Relaxed surfaces of MgSbK (P4/nmm)

Miller indices refer to the conventional cell with roughly a = 4.8 Å, c = 8.2 Å. A slab's termination, or an adsorbate's site, needn't be the most stable one. Unless it was free, the lattice is the bulk crystal's, which may come from another functional.

A (001) slab (4 K, 4 Mg and 4 Sb atoms), relaxed in r2SCAN:
12
Lattice="4.8209 0 0 0 4.8209 0 0 0 29.6091" pbc="T T F"
K 3.616 3.616 7.836
Sb 1.205 1.205 9.034
Mg 3.616 1.205 10.69
Mg 1.205 3.616 10.69
Sb 3.616 3.616 12.33
K 1.205 1.205 13.584
K 3.616 3.616 16.025
Sb 1.205 1.205 17.279
Mg 3.616 1.205 18.919
Mg 1.205 3.616 18.919
Sb 3.616 3.616 20.575
K 1.205 1.205 21.773
